Relaxed structures from a DFT study of interstitial H near the interface of amorphous Al2O3 on amorphous InGaZn4O7

They can include metastable forms and reference structures, such as a clean host or a free molecule. Learned potentials proposed many of the starting structures, and made any amorphous part.

A periodic cell (Al52Ga11HIn11O155Zn44, charge -1), relaxed in r2SCAN:
274
Lattice="11 0 0 0 11 0 0 0 25.5228" pbc="T T T"
Al 3.627 1.354 0.037
Zn 3.565 4.396 0.049
Zn 0.556 1.324 0.207
O 5.514 3.882 0.179
O 8.566 7.751 0.179
Al 10.687 4.575 0.35
Zn 2.246 6.97 0.381
Zn 10.52 7.898 0.448
Zn 5.087 8.632 0.378
Ga 6.655 0.502 0.519
O 7.021 9.734 0.581
In 7.566 5.813 0.67
O 3.209 8.842 0.795
Zn 8.617 2.306 1.446
O 2.984 5.598 1.443
O 6.001 7.194 1.435
O 3.94 1.867 1.702
O 10.419 1.545 1.833
O 6.87 1.362 2.131
O 7.745 3.982 2.068
O 10.844 4.465 2.139
O 0.86 7.593 2.088
In 7.736 8.447 2.122
In 5.682 3.187 2.286
Zn 4.453 6.511 2.393
Zn 1.344 5.693 2.584
O 8.682 6.59 2.569
Zn 2.346 8.892 2.632
Zn 10.71 10.88 2.807
Ga 3.026 0.941 3.043
O 9.521 9.351 2.954
O 1.655 10.673 2.993
Zn 0.316 2.768 3.166
O 4.838 4.864 3.334
Zn 10.456 7.66 3.523
O 3.768 7.894 3.624
In 8.915 4.808 3.652
O 6.927 9.572 3.651
O 2.142 2.423 3.796
O 4.385 10.972 3.802
Zn 6.288 0.614 3.855
O 5.481 2.501 4.382
O 1.923 5.45 4.448
Zn 5.241 8.936 4.443
Ga 8.619 9.999 4.605
O 10.167 3.344 4.698
In 3.391 3.829 4.691
O 10.245 0.149 4.786
O 0.879 8.336 4.837
Zn 5.7 5.731 4.85
O 9.925 6.274 5.041
Zn 2.572 7.291 5.078
O 7.53 5.002 5.282
Zn 0.944 10.27 5.274
O 7.641 0.421 5.362
O 6.309 7.372 5.569
Zn 4.263 0.516 5.68
In 0.347 4.802 5.751
O 8.882 8.61 5.789
Zn 9.395 1.571 5.909
Ga 8.078 6.839 5.924
O 2.412 0.222 6.133
O 4.629 4.633 6.112
In 6.425 3.216 6.199
O 5.015 9.747 6.193
O 1.821 3.572 6.623
In 10.703 7.896 6.606
O 3.225 7.718 6.832
Zn 6.598 10.792 6.908
O 5.36 1.446 7.017
Zn 1.51 1.637 6.979
O 8.172 2.454 7.16
Zn 5.319 8.15 7.26
O 0.539 6.129 7.436
O 0.735 9.5 7.363
Zn 2.812 9.601 7.387
O 10.683 1.493 7.539
O 8.712 6.859 7.731
Zn 4.664 5.096 8.004
O 6.232 4.018 8.228
Zn 2.327 6.758 8.216
O 6.672 9.576 8.4
Ga 1.969 3.806 8.504
O 5.574 6.742 8.537
Zn 10.998 10.833 8.545
Zn 4.241 1.174 8.582
Zn 9.698 2.849 8.556
O 2.523 2.058 8.773
Zn 6.989 2.347 8.835
Zn 7.277 5.579 8.902
O 3.81 10.287 8.918
Zn 10.228 5.692 8.975
O 3.083 5.107 9.095
In 8.242 8.462 9.141
O 0.386 3.958 9.406
O 8.782 4.433 9.386
O 9.454 10.092 9.562
O 2.321 7.668 9.85
O 5.685 1.354 9.935
O 8.569 1.999 10.087
Zn 5.633 10.2 10.085
O 1.089 10.901 10.147
O 10.42 7.116 10.266
O 7.487 7.019 10.42
Zn 5.464 7.244 10.405
In 2.782 9.551 10.668
Ga 8.522 0.297 10.75
In 2.093 1.63 10.855
Ga 1.07 7.183 11.085
Ga 8.418 3.639 11.167
O 4.712 8.811 11.244
Zn 10.707 9.77 11.213
O 3.628 3.124 11.258
Zn 3.442 5.03 11.305
O 7.182 10.235 11.276
Ga 5.359 2.436 11.419
O 6.594 3.861 11.384
Zn 0.362 4.345 11.392
O 3.262 0.226 11.835
Zn 8.933 6.925 11.751
O 9.588 4.93 11.889
O 4.906 6.11 11.94
O 1.16 8.769 12.003
O 9.779 0.235 12.089
O 0.698 2.572 12.082
O 1.661 5.69 12.068
O 9.371 8.645 12.589
Zn 6.443 5.309 12.784
Ga 10.239 1.744 12.934
O 8.585 2.578 12.866
Zn 4.654 7.804 13.007
Zn 7.708 9.574 13.026
O 5.363 1.602 13.058
Al 3.955 0.523 13.4
O 7.998 6.304 13.574
Zn 10.976 8.704 13.669
Zn 9.755 5.394 13.828
O 2.923 7.49 13.875
Zn 1.612 2.829 14.082
Al 1.924 5.945 14.055
O 6.269 8.308 14.095
Zn 4.482 3.053 14.175
O 2.989 4.442 14.223
O 0.236 6.881 14.29
O 4.176 9.98 14.315
O 3.041 1.605 14.37
O 6.296 4.136 14.395
O 0.285 4.342 14.379
O -0.001 1.537 14.538
Ga 7.884 3.141 14.498
O 7.223 10.562 14.64
O 1.227 9.797 14.734
Al 2.789 8.934 14.884
H 8.937 4.213 14.965
Al 7.549 7.36 14.954
Al 5.736 9.768 15.238
Al 0.377 0.158 15.523
O 8.94 7.992 15.844
O 7.875 1.901 15.879
Al 8.12 0.187 15.973
O 1.874 5.988 16.014
O 9.756 10.524 15.967
Al 10.965 3.968 16.089
Al 3.091 4.441 16.137
Al 5.945 4.824 16.088
O 4.425 5.749 16.063
Al 0.291 6.788 16.077
O 4.678 3.266 16.199
O 1.637 3.294 16.303
O 6.918 6.385 16.269
O 3.136 8.461 16.542
O 5.356 0.184 16.551
O 10.167 5.569 16.655
O 6.185 8.862 16.709
Al 9.748 9.049 16.944
O 0.977 0.577 17.044
O 7.415 4.183 17.037
O 0.355 8.282 17.042
Al 4.921 1.792 17.137
O 9.983 3.044 17.191
Al 3.522 6.52 17.418
Al 1.702 2.028 17.522
Al 8.58 5.43 17.531
Al 8.06 2.597 17.551
O 7.748 10.906 17.724
Al 6.444 7.472 17.817
Al 1.939 8.714 17.811
O 3.357 1.558 17.967
O 3.146 4.755 17.957
Al 6.074 10.217 17.959
O 6.248 2.316 18.258
O 5.029 6.619 18.481
O 7.796 6.614 18.613
O 2.419 7.245 18.616
O 9.548 9.434 18.681
O 1.174 2.94 18.948
O 2.223 10.066 18.862
O 8.936 1.867 18.983
Al 10.292 3.116 19.05
O 9.176 4.566 19.098
O 6.083 8.838 19.13
Al 8.966 0.115 19.207
O 5.097 0.11 19.323
Al 3.344 0.362 19.266
Al 2.552 4.195 19.491
Al 5.77 3.101 19.74
O 3.975 3.107 20.131
O 6.468 4.695 20.077
O 1.159 5.309 20.062
Al 5.211 5.938 20.095
Al 10.036 8.494 20.073
Al 8.208 5.622 20.158
O 0.76 8.417 20.194
O 10.71 0.25 20.3
Al 2.044 6.979 20.331
Al 1.205 10.154 20.448
O 9.396 6.971 20.486
Al 5.086 8.643 20.579
O 7.8 10.86 20.563
O 3.588 5.583 20.65
Al 6.127 0.335 20.822
O 2.485 0.42 20.824
O 10.551 3.047 20.92
O 3.35 8.338 20.987
O 5.932 2.051 21.163
O 5.877 7.153 21.218
Al 0.582 4.38 21.416
O 9.522 9.182 21.649
Al 10.758 1.455 21.662
O 5.343 9.993 21.671
Al 4.291 2.619 21.862
O 8.372 5.552 22.037
O 2.19 3.776 22.051
O 1.849 6.646 22.146
Al 9.044 7.3 22.198
Al 8.436 10.507 22.233
O 0.98 10.06 22.401
O 9.259 1.153 22.544
Al 3.294 5.335 22.514
Al 2.368 0.322 22.611
O 3.983 1.149 22.805
O 4.726 4.078 22.828
Al 2.995 8.07 22.757
O 1.079 1.625 22.936
O 6.872 0.312 23.043
O 10.794 4.813 22.966
O 7.651 7.928 23.029
Al 5.99 7.213 23.099
O 4.224 6.822 23.181
Al 8.962 4.583 23.346
O 10.45 7.494 23.291
O 7.559 3.378 23.411
Al 10.637 9.307 23.394
Al 5.099 10.57 23.394
O 3.289 9.839 23.501
Al 7.919 1.662 23.575
Al 0.834 6.358 23.665
Al 1.647 3.267 23.773
O 8.991 9.95 23.904
Al 6.045 4.211 24.015
O 2.284 5.095 24.098
O 5.77 8.863 24.106
O 6.542 5.873 24.229
O 1.952 7.865 24.236
Al 7.717 8.896 24.559
O 3.026 2.745 24.76
Al 2.133 9.566 25.015
O 5.059 0.411 25.102
O 0.4 3.155 25.112
O 9.079 4.731 25.131
O 0.309 9.531 25.113
O 8.034 1.483 25.301
O 0.347 6.141 25.433
O 2.182 0.326 25.476

A periodic cell (Al52Ga11HIn11O155Zn44, charge -1), relaxed in r2SCAN:
274
Lattice="11 0 0 0 11 0 0 0 25.5228" pbc="T T T"
Zn 3.564 4.415 0.046
Al 3.613 1.365 0.05
Zn 0.548 1.339 0.215
O 5.516 3.909 0.171
O 8.558 7.769 0.167
Al 10.676 4.595 0.351
Zn 2.24 6.982 0.376
Zn 10.511 7.923 0.447
Zn 5.079 8.644 0.372
Ga 6.642 0.514 0.509
O 7.003 9.745 0.575
In 7.554 5.826 0.664
O 3.199 8.853 0.789
Zn 8.617 2.308 1.436
O 2.984 5.617 1.444
O 5.996 7.211 1.423
O 3.956 1.878 1.709
O 10.421 1.563 1.843
O 6.869 1.373 2.121
O 7.76 3.986 2.069
O 10.849 4.486 2.139
O 0.86 7.618 2.097
In 7.743 8.462 2.115
In 5.697 3.206 2.28
Zn 4.455 6.532 2.392
Zn 1.346 5.718 2.591
O 8.666 6.6 2.552
Zn 2.358 8.909 2.639
Zn 10.739 10.901 2.818
O 9.538 9.377 2.942
O 1.679 10.69 3.02
Ga 3.047 0.961 3.059
Zn 0.333 2.789 3.169
O 4.866 4.889 3.328
In 8.944 4.831 3.644
Zn 10.483 7.706 3.557
O 3.788 7.918 3.63
O 6.942 9.591 3.644
O 2.162 2.448 3.8
O 4.402 10.994 3.827
Zn 6.305 0.631 3.853
O 5.491 2.525 4.384
O 1.951 5.474 4.449
Zn 5.262 8.96 4.455
Ga 8.639 10.028 4.59
O 10.204 3.371 4.707
In 3.421 3.853 4.683
O 10.279 0.171 4.796
Zn 5.734 5.765 4.841
O 0.914 8.375 4.867
O 9.961 6.294 5.027
Zn 2.599 7.314 5.093
O 7.562 5.032 5.276
Zn 0.983 10.311 5.309
O 7.664 0.445 5.35
O 6.349 7.398 5.576
Zn 4.306 0.541 5.705
O 8.932 8.631 5.747
In 0.384 4.827 5.76
Zn 9.446 1.589 5.913
Ga 8.123 6.872 5.922
O 4.65 4.675 6.1
O 2.457 0.258 6.18
In 6.46 3.248 6.179
O 5.067 9.774 6.211
In 10.73 7.941 6.637
O 1.863 3.593 6.653
O 3.28 7.74 6.839
Zn 6.655 10.812 6.92
O 5.408 1.471 7.042
Zn 1.555 1.665 7.04
O 8.215 2.485 7.126
Zn 5.394 8.18 7.272
O 0.597 6.169 7.429
O 0.776 9.539 7.404
Zn 2.858 9.611 7.41
O 10.73 1.502 7.578
O 8.783 6.934 7.726
Zn 4.694 5.13 7.986
O 6.261 4.049 8.197
Zn 2.368 6.8 8.227
O 6.777 9.589 8.407
Zn 9.727 2.884 8.537
Ga 1.998 3.845 8.527
O 5.614 6.764 8.546
Zn 4.251 1.201 8.59
Zn 0.08 10.861 8.632
Zn 7.009 2.367 8.786
O 2.574 2.124 8.892
Zn 7.304 5.625 8.891
O 3.876 10.308 8.926
Zn 10.258 5.733 8.96
O 3.13 5.141 9.127
In 8.377 8.521 9.22
O 8.806 4.482 9.329
O 0.406 4.023 9.39
O 9.554 10.168 9.66
O 2.343 7.769 9.832
O 5.712 1.394 9.928
O 8.566 2.054 10.037
Zn 5.712 10.23 10.06
O 10.421 7.198 10.217
O 1.195 10.972 10.241
O 7.538 7.064 10.44
Zn 5.532 7.285 10.406
In 2.865 9.622 10.706
Ga 8.579 0.386 10.784
In 2.132 1.709 11.011
Ga 1.064 7.286 11.036
Ga 8.442 3.683 11.113
Zn 3.466 5.119 11.241
O 6.6 3.952 11.272
O 4.782 8.852 11.252
O 7.244 10.276 11.269
Ga 5.428 2.503 11.37
Zn 0.424 4.376 11.38
Zn 10.829 10.047 11.447
O 3.719 3.199 11.49
O 3.48 0.323 11.84
O 9.633 4.978 11.805
Zn 8.994 6.947 11.766
O 4.944 6.152 11.94
O 1.701 5.791 12.013
O 1.202 8.821 12.044
O 9.761 0.447 12.158
O 0.723 2.676 12.165
Zn 6.485 5.314 12.746
O 9.418 8.649 12.654
O 8.431 2.731 12.826
Zn 4.772 7.849 12.996
Zn 7.782 9.618 13.017
O 5.681 1.619 13.062
Al 4.175 0.534 13.421
Ga 10.094 1.862 13.356
O 8.033 6.201 13.607
Zn 0.028 8.557 13.693
Zn 9.67 5.172 13.766
O 3.032 7.505 13.861
Al 1.984 6.073 14.011
Ga 7.112 2.456 14.082
Zn 1.638 2.657 14.075
Zn 4.337 3.306 14.065
O 6.372 8.294 14.124
O 0.538 1.054 14.194
O 2.716 4.434 14.208
O 0.188 6.617 14.181
O 3.316 1.685 14.342
O 6.164 4.117 14.312
O 4.267 9.96 14.328
O 10.485 3.598 14.411
H 9.163 1.264 14.624
O 7.226 10.627 14.583
Al 2.91 8.875 14.945
O 1.268 9.505 14.891
Al 7.619 7.288 14.966
Al 5.841 9.759 15.272
Al 0.434 10.956 15.5
Al 8.284 0.368 15.776
O 7.361 1.921 15.832
O 9.136 7.752 15.828
O 9.774 10.376 15.918
O 4.347 5.725 16.004
O 1.776 6.02 15.953
Al 0.103 6.707 16.021
Al 10.719 3.713 16.126
Al 2.933 4.47 16.127
Al 5.882 4.769 16.068
O 1.474 3.259 16.239
O 4.575 3.289 16.171
O 6.877 6.351 16.247
O 5.278 0.099 16.576
O 10.07 5.356 16.563
O 3.223 8.38 16.604
O 6.485 8.905 16.707
O 0.899 0.55 17.014
Al 4.841 1.774 17.042
Al 9.734 8.966 16.957
O 7.331 4.137 17.064
O 0.317 8.153 17.108
O 9.761 2.771 17.212
Al 3.531 6.523 17.407
Al 1.624 1.997 17.497
Al 8.502 5.362 17.517
O 7.801 0.157 17.64
Al 7.832 2.454 17.558
Al 6.45 7.477 17.808
Al 1.916 8.637 17.811
O 3.287 1.542 17.92
O 3.048 4.761 17.915
Al 6.155 10.28 17.951
O 6.083 2.302 18.25
O 5.04 6.582 18.44
O 7.793 6.608 18.584
O 2.437 7.209 18.64
O 9.438 9.445 18.656
O 2.199 10.041 18.809
O 1.058 2.949 18.881
Al 10.151 3.07 19.086
O 9.193 4.599 19.076
O 6.026 8.848 19.072
Al 8.926 0.18 19.209
Al 3.332 0.334 19.215
O 8.723 1.95 19.174
O 5.083 0.106 19.329
Al 2.471 4.184 19.441
Al 5.691 3.12 19.73
Al 9.991 8.519 20.046
O 3.893 3.135 20.105
O 6.441 4.701 20.067
O 1.144 5.298 20.079
Al 8.201 5.628 20.141
Al 5.196 5.957 20.087
O 0.72 8.423 20.15
O 10.67 0.27 20.242
Al 2.036 6.971 20.339
Al 1.177 10.155 20.397
O 9.353 7 20.471
O 7.739 10.827 20.54
Al 5.05 8.681 20.553
O 3.577 5.616 20.656
O 2.452 0.422 20.772
Al 6.085 0.369 20.841
O 10.536 3.04 20.934
O 3.316 8.366 20.981
O 5.852 2.083 21.156
O 5.855 7.192 21.192
Al 0.571 4.364 21.426
O 9.506 9.203 21.634
Al 10.735 1.439 21.657
O 5.302 10.008 21.671
Al 4.201 2.655 21.85
O 8.37 5.558 22.023
O 2.191 3.765 22.065
O 1.83 6.662 22.147
Al 9.026 7.312 22.185
Al 8.391 10.502 22.212
O 0.94 10.085 22.352
O 9.227 1.142 22.517
Al 3.284 5.356 22.513
Al 2.338 0.327 22.569
O 3.933 1.167 22.786
O 4.701 4.097 22.824
Al 2.974 8.09 22.751
O 1.056 1.626 22.932
O 6.835 0.341 23.01
O 10.788 4.82 22.969
O 7.632 7.947 23.01
Al 5.97 7.238 23.08
O 4.208 6.848 23.173
Al 8.952 4.594 23.341
O 10.432 7.509 23.276
O 7.55 3.39 23.401
Al 10.608 9.327 23.368
Al 5.064 10.59 23.387
O 3.25 9.861 23.494
Al 7.902 1.671 23.557
Al 0.816 6.375 23.663
Al 1.634 3.275 23.785
O 8.958 9.965 23.887
Al 6.034 4.229 23.997
O 2.272 5.11 24.098
O 5.751 8.885 24.095
O 6.531 5.892 24.206
O 1.935 7.882 24.234
Al 7.697 8.906 24.552
O 3.01 2.757 24.777
Al 2.115 9.585 25.017
O 5.043 0.433 25.088
O 0.383 3.168 25.115
O 9.068 4.749 25.126
O 0.289 9.557 25.086
O 8.022 1.49 25.285
O 0.334 6.163 25.433
O 2.17 0.335 25.516

A periodic cell (Al52Ga11HIn11O155Zn44, charge -1), relaxed in r2SCAN:
274
Lattice="11 0 0 0 11 0 0 0 25.5228" pbc="T T T"
Zn 3.555 4.396 0.047
Al 3.616 1.357 0.052
Zn 0.551 1.334 0.201
O 5.505 3.881 0.184
O 8.561 7.758 0.183
Al 10.679 4.583 0.35
Zn 2.248 6.963 0.374
Zn 10.517 7.905 0.448
Zn 5.084 8.638 0.382
Ga 6.649 0.507 0.519
O 7.011 9.738 0.586
In 7.562 5.82 0.672
O 3.204 8.841 0.798
O 2.986 5.6 1.448
O 6.003 7.199 1.441
Zn 8.62 2.305 1.453
O 3.939 1.87 1.716
O 10.427 1.55 1.844
O 6.869 1.363 2.136
O 7.751 3.984 2.076
O 10.848 4.469 2.142
O 0.864 7.596 2.102
In 7.744 8.454 2.124
In 5.688 3.19 2.288
Zn 4.457 6.513 2.395
Zn 1.348 5.699 2.591
O 8.688 6.598 2.578
Zn 2.354 8.89 2.635
Zn 10.726 10.886 2.814
O 9.534 9.36 2.96
O 1.67 10.67 3.035
Ga 3.041 0.943 3.065
Zn 0.331 2.775 3.17
O 4.852 4.87 3.341
Zn 10.469 7.671 3.539
O 3.782 7.898 3.634
In 8.934 4.813 3.653
O 6.941 9.574 3.659
O 2.153 2.424 3.819
O 4.399 10.976 3.829
Zn 6.303 0.615 3.863
O 5.489 2.506 4.393
O 1.938 5.451 4.457
Zn 5.259 8.935 4.454
Ga 8.638 10.003 4.61
O 10.19 3.352 4.707
In 3.413 3.834 4.695
O 10.271 0.151 4.799
Zn 5.72 5.737 4.855
O 0.899 8.346 4.86
O 9.944 6.279 5.051
Zn 2.589 7.293 5.087
O 7.55 5.004 5.286
Zn 0.982 10.286 5.276
O 7.66 0.422 5.368
O 6.335 7.371 5.581
Zn 4.296 0.507 5.711
In 0.367 4.806 5.765
O 8.907 8.616 5.793
Zn 9.43 1.57 5.914
Ga 8.107 6.844 5.93
O 4.644 4.641 6.121
O 2.442 0.226 6.172
In 6.449 3.224 6.193
O 5.06 9.743 6.211
In 10.725 7.909 6.624
O 1.836 3.58 6.664
O 3.254 7.716 6.84
Zn 6.643 10.773 6.924
O 5.405 1.441 7.044
Zn 1.547 1.647 7.017
O 8.208 2.464 7.144
Zn 5.348 8.143 7.271
O 0.567 6.136 7.45
O 0.755 9.506 7.403
Zn 2.82 9.586 7.416
O 10.72 1.486 7.567
O 8.745 6.869 7.741
Zn 4.686 5.09 8.016
O 6.257 4.012 8.229
Zn 2.357 6.76 8.229
O 6.736 9.576 8.433
Zn 9.732 2.854 8.549
Ga 1.98 3.823 8.541
O 5.604 6.738 8.549
Zn 4.255 1.167 8.59
Zn 0.048 10.842 8.6
O 2.564 2.09 8.842
Zn 7.009 2.312 8.786
Zn 7.302 5.589 8.889
O 3.848 10.281 8.921
Zn 10.262 5.693 8.988
O 3.114 5.114 9.132
In 8.305 8.45 9.187
O 0.404 3.975 9.45
O 8.803 4.435 9.357
O 9.5 10.097 9.62
O 2.31 7.725 9.83
O 5.71 1.375 9.938
O 8.592 1.984 10.059
Zn 5.664 10.195 10.09
O 1.152 10.938 10.211
O 10.419 7.097 10.307
Zn 5.515 7.242 10.421
O 7.527 7.007 10.451
In 2.834 9.579 10.695
Ga 8.554 0.306 10.79
In 2.14 1.661 10.931
Ga 8.412 3.62 11.098
Ga 1.085 7.228 11.086
Zn 3.439 5.074 11.316
O 4.743 8.8 11.252
Zn 10.743 9.799 11.261
O 7.172 10.305 11.325
Ga 5.39 2.461 11.391
O 3.675 3.153 11.401
O 6.604 3.874 11.369
Zn 0.363 4.38 11.457
O 3.518 0.313 11.754
Zn 8.977 6.881 11.826
O 9.547 4.848 11.918
O 4.931 6.109 11.945
O 1.671 5.731 12.045
O 1.201 8.806 12.019
O 9.811 0.25 12.136
O 0.677 2.577 12.109
O 9.368 8.653 12.584
O 8.487 2.497 12.822
Zn 6.468 5.316 12.784
Ga 10.199 1.779 12.981
Zn 4.64 7.781 13.023
Zn 7.684 9.522 13.026
O 5.612 1.67 13.155
Al 4.076 0.558 13.387
O 8.002 6.274 13.587
Zn 10.948 8.741 13.7
Zn 9.444 4.94 13.903
O 2.922 7.524 13.873
Ga 7.188 2.461 14.136
Zn 1.598 2.909 14.069
Zn 4.374 3.218 14.113
Al 1.838 5.989 14.072
O 6.275 8.303 14.089
O 3.083 1.7 14.174
O 2.955 4.524 14.227
O 0.371 4.519 14.299
O 4.178 10.018 14.282
O 6.26 4.087 14.351
O 0.316 7.02 14.379
O 10.949 1.673 14.608
O 7.17 10.595 14.606
O 1.209 9.921 14.682
Al 2.739 8.99 14.849
H 9.076 3.836 15.013
Al 7.552 7.345 14.957
Al 5.703 9.748 15.238
Al 0.335 0.225 15.527
O 7.746 1.856 15.805
Al 10.764 3.885 15.912
O 8.87 8.064 15.856
Al 8.073 0.147 15.983
O 9.731 10.553 15.961
Al 3.032 4.456 16.142
Al 5.953 4.788 16.071
O 4.432 5.714 16.084
O 1.928 6.035 16.091
Al 0.308 6.757 16.118
O 4.636 3.235 16.151
O 1.547 3.318 16.248
O 6.903 6.369 16.249
O 5.315 0.179 16.537
O 3.105 8.577 16.508
O 10.135 5.552 16.624
O 6.147 8.856 16.703
Al 9.745 9.064 16.946
O 0.948 0.614 17.046
O 7.394 4.176 17.037
Al 4.876 1.792 17.128
O 0.333 8.281 17.062
O 9.922 2.999 17.181
Al 3.494 6.476 17.425
Al 1.649 2.084 17.505
Al 8.038 2.586 17.481
Al 8.568 5.418 17.517
O 7.706 10.899 17.723
Al 6.42 7.458 17.802
Al 1.931 8.736 17.792
O 3.308 1.581 17.95
O 3.132 4.717 17.969
Al 6.026 10.21 17.952
O 6.207 2.313 18.233
O 5.008 6.612 18.482
O 7.776 6.609 18.597
O 2.426 7.271 18.61
O 9.533 9.459 18.681
O 1.134 2.96 18.95
O 2.179 10.081 18.861
O 8.873 1.875 18.977
Al 10.247 3.116 19.036
O 9.174 4.582 19.093
O 6.055 8.838 19.124
Al 8.936 0.128 19.212
O 5.051 0.112 19.307
Al 3.296 0.384 19.25
Al 2.529 4.191 19.509
Al 5.757 3.1 19.721
O 3.959 3.1 20.137
O 6.454 4.692 20.075
O 1.146 5.328 20.064
Al 8.192 5.628 20.145
Al 5.198 5.937 20.095
Al 10.016 8.508 20.069
O 0.739 8.422 20.203
O 10.684 0.264 20.302
Al 2.027 6.996 20.325
Al 1.178 10.164 20.446
O 9.364 6.989 20.479
Al 5.067 8.644 20.578
O 7.774 10.857 20.565
O 3.577 5.581 20.652
Al 6.097 0.331 20.791
O 2.459 0.434 20.821
O 10.519 3.057 20.92
O 3.335 8.345 20.99
O 5.927 2.046 21.147
O 5.862 7.155 21.219
Al 0.551 4.392 21.407
Al 10.739 1.467 21.663
O 9.505 9.192 21.651
O 5.331 9.998 21.668
Al 4.3 2.614 21.858
O 2.159 3.791 22.046
O 8.36 5.558 22.032
O 1.839 6.655 22.148
Al 9.029 7.308 22.194
Al 8.415 10.514 22.236
O 0.965 10.068 22.4
O 9.242 1.157 22.547
Al 3.276 5.338 22.509
Al 2.354 0.327 22.605
O 3.974 1.151 22.803
O 4.711 4.074 22.832
Al 2.982 8.074 22.758
O 1.065 1.63 22.94
O 10.777 4.826 22.966
O 7.638 7.93 23.034
O 6.859 0.315 23.066
Al 5.976 7.216 23.099
O 4.211 6.824 23.183
Al 8.948 4.592 23.344
O 10.436 7.501 23.29
O 7.546 3.383 23.417
Al 10.622 9.315 23.39
Al 5.09 10.579 23.394
O 3.275 9.847 23.504
Al 7.908 1.667 23.582
Al 0.819 6.364 23.662
Al 1.634 3.272 23.768
O 8.979 9.955 23.907
Al 6.032 4.215 24.018
O 2.274 5.097 24.101
O 5.758 8.868 24.108
O 6.528 5.877 24.233
O 1.942 7.87 24.24
Al 7.706 8.901 24.561
O 3.006 2.742 24.769
Al 2.125 9.57 25.019
O 5.047 0.418 25.109
O 0.385 3.162 25.11
O 9.07 4.742 25.132
O 0.3 9.537 25.113
O 8.031 1.491 25.31
O 0.341 6.149 25.436
O 2.174 0.324 25.506
